Relaxed structures: amorphous B80H20 at 1.372 g/cm³

A learned potential made each cell by melting and quenching, and DFT then relaxed it at 0 K.

A cell of the glass, at a fixed density (B91H23), relaxed in r2SCAN+rVV10:
114
Lattice="10.6814 0 0 0 10.6814 0 0 0 10.6814" pbc="T T T"
B 4.744 7.585 0.149
B 5.049 3.174 0.195
B 0.545 8.738 0.159
B 7.974 10.425 0.152
B 6.756 4.397 0.251
B 9.566 3.73 0.35
B 1.527 7.31 0.397
H 10.401 0.633 0.526
B 7.761 1.494 0.483
B 2.417 5.802 0.484
B 8.962 6.99 0.608
B 5.614 1.706 0.722
B 1.11 4.586 0.731
B 7.333 6.772 0.745
B 9.91 5.458 0.836
B 6.466 0.39 0.908
B 4.106 6.006 0.856
B 9.369 0.693 1.107
B 6.203 8.092 1.052
B 5.22 4.481 1.169
B 9.796 8.456 1.151
B 9.049 2.475 1.287
H 1.229 3.609 1.393
B 8.229 4.116 1.396
B 0.848 6.183 1.449
B 7 9.525 1.482
B 0.642 7.797 1.619
B 8.76 9.673 1.613
B 6.831 5.228 1.831
B 4.774 7.379 1.892
B 5.141 2.815 1.982
B 6.648 1.667 2.145
B 9.928 6.958 2.129
B 5.123 5.749 2.31
B 6.46 6.905 2.284
H 4.091 2.385 2.394
H 4.117 8.04 2.635
B 6.386 0.024 2.718
B 8.034 2.741 2.679
B 9.044 0.154 2.765
B 9.425 1.714 2.904
B 5.708 4.244 2.893
B 7.572 4.279 3.099
B 7.821 9.745 3.116
H 5.343 10.524 3.264
B 7.687 1.045 3.519
H 10.414 2.01 3.508
B 9.047 7.015 3.619
B 7.3 7.035 3.724
B 8.202 5.567 4.055
B 8.062 8.499 4.328
B 5.366 4.981 4.403
H 0.01 5.314 4.437
H 7.499 1.243 4.674
H 3.225 2.683 4.721
B 9.729 5.924 4.807
B 6.734 5.889 4.907
H 10.644 8.476 5.088
B 9.652 7.82 5.215
B 6.682 7.683 5.393
H 5.609 8.208 5.35
H 6.23 2.855 5.786
B 3.549 3.055 5.804
B 4.37 4.601 5.78
B 8.329 5.24 5.871
B 8.098 8.707 5.994
H 8.385 4.07 6.11
B 9.87 6.37 6.439
H 4.071 0.733 6.48
B 5.359 3.16 6.54
B 6.795 6.115 6.574
B 2.742 4.304 6.667
B 4.046 1.829 6.94
B 2.288 5.893 6.89
B 5.458 5.114 7.1
B 0.681 6.027 7.127
B 9.138 7.761 7.11
H 1.431 2.284 7.173
B 3.859 5.664 7.222
B 7.336 7.63 7.212
B 2.533 2.735 7.277
B 8.37 6.223 7.4
B 8.113 9.071 7.689
B 5.26 2.248 8.114
H 10.633 9.601 8.212
B 5.908 3.859 8.254
H 6.025 1.392 8.436
B 9.685 8.903 8.411
H 9.439 2.915 8.513
B 3.526 2.17 8.598
H 5.851 9.271 8.561
B 2.927 3.936 8.704
B 4.633 5.032 8.692
B 6.8 8.544 8.729
B 0.666 5.872 8.825
B 8.461 5.507 8.901
H 2.853 7.16 8.982
B 7.336 4.269 9.182
H 3.082 1.319 9.304
B 4.555 3.389 9.306
B 9.051 3.732 9.292
B 8.315 9.399 9.417
B 2.035 6.598 9.612
B 0.451 7.388 9.625
B 1.775 4.81 9.719
B 9.744 6.287 9.834
B 6.934 5.793 9.894
B 5.094 6.154 9.898
B 10.559 4.715 9.968
B 6.35 7.412 10.039
B 9.686 8.133 10.079
H 3.957 8.348 10.365
B 7.901 3.109 10.523
H 1.016 9.779 10.536

A cell of the glass, at a fixed density (B93H23), relaxed in r2SCAN+rVV10:
116
Lattice="10.7573 0 0 0 10.7573 0 0 0 10.7573" pbc="T T T"
B 6.025 3.423 0.324
B 4.246 3.447 0.373
B 5.148 5.025 0.399
B 7.348 6.812 0.655
B 6.09 8.032 0.723
B 0.973 8.343 0.708
B 1.307 6.652 0.957
H 6.686 3.005 1.222
H 3.607 2.984 1.264
B 5.765 6.37 1.465
H 0.918 9.114 1.606
B 6.645 9.018 2.025
H 9.281 9.433 2.031
B 7.415 5.962 2.167
B 5.438 7.918 2.322
H 1.024 5.996 2.356
H 7.883 4.928 2.528
B 8.287 9.087 2.569
H 3.897 5.639 2.867
H 4.445 10.178 2.961
B 7.713 7.557 3.065
H 2.277 8.269 3.117
B 6.263 6.763 3.175
B 5.341 9.423 3.18
H 7.159 0.513 3.325
B 6.978 10.096 3.313
H 1.94 3.472 3.457
B 1.449 5.934 3.591
B 3.273 5.769 3.873
B 2.277 7.405 3.928
B 5.137 7.95 4.13
B 2.059 4.401 4.19
B 7.953 8.887 4.296
H 0.868 10.175 4.408
B 6.823 7.471 4.674
B 6.202 9.197 4.704
B 3.748 7.315 4.819
B 0.811 6.962 4.861
H 4.275 3.442 4.95
B 0.774 5.248 5.082
B 3.576 4.38 5.173
H 10.272 4.935 5.234
B 9.266 9.313 5.367
B 0.264 9.857 5.385
H 3.578 0.734 5.529
H 6.551 1.694 5.462
B 4.403 5.889 5.574
B 2.171 7.658 5.634
B 10.578 8.137 5.599
H 9.588 1.21 5.776
B 7.681 6.244 5.813
B 1.991 4.279 5.974
B 5.981 6.36 6.027
B 9.056 5.215 6.124
B 5.732 10.041 6.083
B 9.849 0.123 6.185
B 4.414 0.408 6.308
B 6.132 0.976 6.315
H 8.901 4.049 6.35
H 1.526 3.33 6.531
B 1.726 5.999 6.484
B 3.317 6.822 6.545
B 1.122 8.899 6.643
B 9.073 8.129 6.66
B 3.364 5.086 6.818
B 2.949 8.526 6.838
B 8.628 9.921 6.986
B 0.675 10.562 7.008
H 1.488 0.665 7.095
B 7.039 10.499 7.122
B 4.258 9.626 7.196
B 6.861 5.732 7.281
B 8.434 6.541 7.315
B 10.626 7.85 7.334
B 9.991 5.988 7.535
B 5.762 7.442 7.507
B 5.148 1.562 7.56
B 5.985 9.222 7.555
B 0.783 6.355 7.8
B 4.033 7.78 7.877
B 9.961 10.567 7.975
B 3.963 0.421 8.099
B 9.435 8.892 8.198
B 5.126 3.103 8.308
B 4.186 4.614 8.323
B 0.416 9.246 8.337
B 6.054 4.639 8.365
B 3.519 1.912 8.621
H 9.728 0.654 8.783
B 6.646 8.176 8.813
B 8.923 6.234 8.936
B 10.689 5.576 9.038
B 4.638 9.864 9.022
H 7.595 2.601 9.073
B 5.135 7.206 9.071
B 8.311 8.002 9.076
B 6.351 9.94 9.136
B 5.165 0.74 9.263
B 6.601 3.204 9.335
B 3.7 3.263 9.409
B 1.152 6.769 9.409
B 5.095 5.615 9.476
B 3.821 8.177 9.605
H 7.24 10.519 9.684
B 0.864 8.457 9.821
B 5.176 2.327 9.963
B 3.634 4.845 10.127
B 6.577 4.787 10.095
B 5.432 8.598 10.077
B 8.789 7.083 10.435
B 2.397 7.588 10.359
B 9.659 5.515 10.474
B 2.287 5.82 10.518
B 0.599 5.523 10.602
B 10.595 7.163 10.707
B 8.057 5.445 10.754

A cell of the glass, at a fixed density (B91H23), relaxed in r2SCAN+rVV10:
114
Lattice="10.6814 0 0 0 10.6814 0 0 0 10.6814" pbc="T T T"
H 4.464 3.751 0.082
B 1.415 7.792 0.066
B 5.37 7.531 0.366
B 10.257 10.133 0.742
B 2.832 0.385 0.869
B 2.465 9.267 0.862
B 1.201 10.492 0.999
H 5.692 5.377 1.054
B 0.703 8.771 1.159
H 8.725 6.135 1.361
B 4.954 6.268 1.413
H 2.019 4.825 1.513
B 6.744 7.965 1.494
B 9.674 8.679 1.534
B 8.396 7.446 1.555
H 6.576 9.152 1.561
H 10.668 1.853 2.03
B 0.19 0.682 2.137
B 3.364 10.258 2.242
B 9.545 10.214 2.348
B 1.884 0.417 2.612
B 2.377 5.171 2.594
B 8.75 6.105 2.732
B 1.895 8.588 2.655
B 3.976 5.934 2.851
B 10.656 8.766 2.937
H 4.138 3.259 2.992
B 2.476 6.907 3.135
B 7.62 7.345 3.127
B 9.356 7.654 3.122
B 8.537 0.048 3.53
B 3.623 4.203 3.515
H 8.113 1.169 3.595
B 4.283 10.002 3.592
H 8.708 3.68 3.651
B 1.197 5.807 3.746
B 10.199 6.079 3.739
B 8.863 4.844 3.837
B 2.569 9.955 3.81
B 10.404 10.42 3.792
H 1.235 3.202 3.914
B 1.937 4.162 4.04
B 6.562 8.261 4.053
B 1.053 9.148 4.217
B 3.816 6.952 4.312
B 1.264 0.25 4.428
B 4.907 8.22 4.441
B 8.327 8.408 4.357
B 5.632 9.687 4.418
B 4.508 5.317 4.543
B 7.293 9.77 4.68
H 5.671 5.234 4.808
B 2.044 6.874 4.865
B 8.953 10.075 5.038
H 8.317 5.149 5.089
B 9.584 5.433 5.235
B 4.029 9.513 5.174
B 3.255 4.253 5.354
B 1.752 5.255 5.43
B 0.883 8.092 5.635
B 3.39 6.005 5.745
B 9.496 8.558 5.731
B 10.057 7.033 5.887
B 1.496 0.532 6.118
B 0.271 4.606 6.303
B 7.736 10.279 6.31
B 1.515 9.505 6.529
H 5.209 1.153 6.628
H 10.06 2.45 6.743
B 9.326 9.996 6.682
B 3.434 9.095 6.753
H 7.075 0.379 6.91
B 0.384 3.101 6.944
B 3.38 3.152 6.852
B 9.82 5.687 6.899
B 0.776 6.139 6.94
B 2.125 8.042 7.019
B 2.671 1.415 7.196
B 3.543 6.855 7.207
H 5.708 8.662 7.184
B 8.619 8.631 7.34
B 0.196 10.518 7.283
B 0.841 1.488 7.395
B 4.409 1.586 7.386
H 7.602 8.04 7.476
H 8.969 5.571 7.72
B 4.738 8.372 7.8
B 1.906 2.925 7.867
B 1.894 6.757 8.068
B 4.424 3.049 8.24
H 5.767 6.123 8.389
B 9.631 9.363 8.38
B 4.751 6.741 8.517
B 3.513 0.527 8.614
B 3.137 4.09 8.583
B 3.228 5.811 8.748
B 0.558 9.542 8.748
B 3.654 9.474 8.69
B 0.585 0.555 8.836
B 1.995 1.43 8.876
B 1.825 8.423 8.852
B 4.762 1.652 9.194
H 8.913 10.208 9.213
H 10.209 1.012 9.475
H 5.836 1.306 9.573
B 4.777 8.224 9.571
B 2.192 2.973 9.669
B 2.21 6.852 9.789
B 10.087 10.38 9.786
B 3.95 3.11 9.907
B 3.961 6.847 10.109
B 3.071 8.465 10.071
B 3.207 1.472 10.167
H 1.375 3.413 10.415
